Relaxed surfaces of CuAlSi2BeS7 (P31)

Miller indices refer to the conventional cell with roughly a = 7.0 Å, c = 17.6 Å. A slab's termination, or an adsorbate's site, needn't be the most stable one. Unless it was free, the lattice is the bulk crystal's, which may come from another functional.

A (0001) slab (3 Al, 3 Be, 3 Cu, 21 S and 6 Si atoms), relaxed in r2SCAN with the first 17 atoms held:
36
Lattice="7.0952 0 0 -3.5476 6.1447 0 0 0 31.3044" pbc="T T F"
S 3.445 2.066 11.815
S 1.58 5.161 11.927
S -1.965 5.198 11.952
Si 3.35 0.075 12.498
Cu 1.963 3.24 12.938
S 3.528 0.021 14.681
S 5.338 2.887 14.789
S 3.414 6.092 14.903
S 1.723 3.051 15.115
Al -1.816 5.052 15.548
Be 3.505 1.978 15.588
Si 0.022 1.898 15.666
S 3.584 1.95 17.684
S 0.029 1.844 17.82
S -1.712 4.932 17.795
Si 5.355 2.864 18.366
Cu 3.308 0.08 18.806
Cu 3.505 4.002 8.213
S 1.654 2.952 8.841
S 3.35 0.043 8.901
S 7.052 0.04 8.983
S 5.318 3.071 9.133
Be 3.346 2.087 9.704
Al 1.619 5.009 9.666
Si -1.894 5.098 9.767
S 5.313 3.022 20.573
S 3.506 5.95 20.64
S 1.871 3.055 20.937
S -0.059 6.072 20.979
Al -0.072 1.852 21.499
Be 3.821 1.902 21.559
Si 1.781 5.253 21.569
Si 1.993 2.96 23.261
S 3.858 2.18 23.59
S 0.24 1.908 23.7
S 1.805 5.042 23.678
